Relaxed structures: Fm-3m KCl(100) on F-43m ErNiSb(100)

2 cells of KCl(100) on 2 of ErNiSb(100), with [010] along [001]; the film is strained by +0.2% and +0.2% in the plane and +0.2% along its normal. The learned potential PET-MAD placed the film on the substrate, for up to three pairs of terminations. DFT then relaxed up to 6 Å on each side of the interface, with the rest of the substrate held and the rest of the film rigid, and the same atoms of each slab alone.

The interface (12 Cl, 16 Er, 12 K, 16 Ni and 16 Sb atoms), relaxed in r2SCAN+rVV10:
72
Lattice="4.4206 4.4206 0 -4.4206 4.4206 0 0 0 56" pbc="T T F"
Ni 0.001 6.634 6.965
Sb -0.003 4.434 8.145
Sb -0.002 8.832 8.142
Er -2.128 2.213 8.175
Er 2.125 2.214 8.174
Ni -2.21 4.424 9.759
Ni 2.21 4.423 9.76
Sb -2.205 2.211 11.327
Sb 2.2 2.211 11.327
Er -0.002 4.428 11.33
Er -0.001 8.835 11.33
Ni 0 2.21 12.915
Ni 0 6.631 12.915
Sb 0 0 14.478
Er -2.21 2.21 14.478
Er 2.21 2.21 14.478
Sb 0 4.421 14.478
Ni -2.21 4.421 16.041
Ni 2.21 4.421 16.041
Er 0 0 17.603
Sb -2.21 2.21 17.603
Sb 2.21 2.21 17.603
Er 0 4.421 17.603
Ni 0 2.21 19.166
Ni 0 6.631 19.166
Sb 0 0 20.729
Er -2.21 2.21 20.729
Er 2.21 2.21 20.729
Sb 0 4.421 20.729
Ni -2.21 4.421 22.292
Ni 2.21 4.421 22.292
Er 0 0 23.855
Sb -2.21 2.21 23.855
Sb 2.21 2.21 23.855
Er 0 4.421 23.855
Ni 0 2.21 25.418
Ni 0 6.631 25.418
Er -2.202 2.208 26.969
Er 2.201 2.208 26.969
Sb -0.001 4.427 26.99
Sb -0.001 8.831 26.991
Ni -2.213 4.418 28.528
Ni 2.209 4.417 28.528
Sb -2.187 2.206 30.079
Sb 2.182 2.206 30.08
Er -0.002 4.496 30.131
Er -0.002 8.759 30.136
Ni -0.003 2.212 31.35
Cl -0.007 0.192 33.172
Cl -0.007 4.178 33.174
K -2.003 6.604 33.407
K 1.989 6.605 33.404
K -0.023 4.312 36.428
K 4.397 4.416 36.43
Cl -2.187 6.574 36.491
Cl 2.138 6.574 36.49
Cl -0.029 4.358 39.579
K -2.239 6.569 39.579
K 2.182 6.569 39.579
Cl -0.029 8.779 39.579
K -0.029 4.358 42.706
Cl -2.239 6.569 42.706
Cl 2.182 6.569 42.706
K -0.029 8.779 42.706
Cl -0.033 4.357 45.834
K -2.228 6.576 45.835
K 2.193 6.576 45.835
Cl -0.033 8.777 45.834
K -0.028 4.358 48.939
K -0.028 8.779 48.939
Cl -2.239 6.566 48.955
Cl 2.181 6.566 48.955

The strained slab of Fm-3m KCl(100) alone (12 Cl and 12 K atoms), relaxed in r2SCAN+rVV10:
24
Lattice="4.4206 4.4206 0 -4.4206 4.4206 0 0 0 28.8" pbc="T T F"
Cl -0.042 4.356 6.594
K -2.251 6.563 6.614
K 2.171 6.561 6.62
Cl -0.045 8.769 6.596
K -0.034 4.345 9.71
Cl -2.254 6.546 9.709
Cl 2.177 6.554 9.709
K -0.037 8.753 9.704
Cl -0.042 4.342 12.83
K -2.252 6.553 12.83
K 2.169 6.553 12.83
Cl -0.041 8.763 12.83
K -0.042 4.342 15.957
Cl -2.252 6.553 15.957
Cl 2.169 6.553 15.957
K -0.041 8.763 15.957
Cl -0.046 4.341 19.085
K -2.241 6.56 19.087
K 2.18 6.56 19.087
Cl -0.046 8.761 19.085
K -0.041 4.342 22.19
Cl -2.252 6.55 22.207
Cl 2.168 6.55 22.207
K -0.041 8.763 22.19
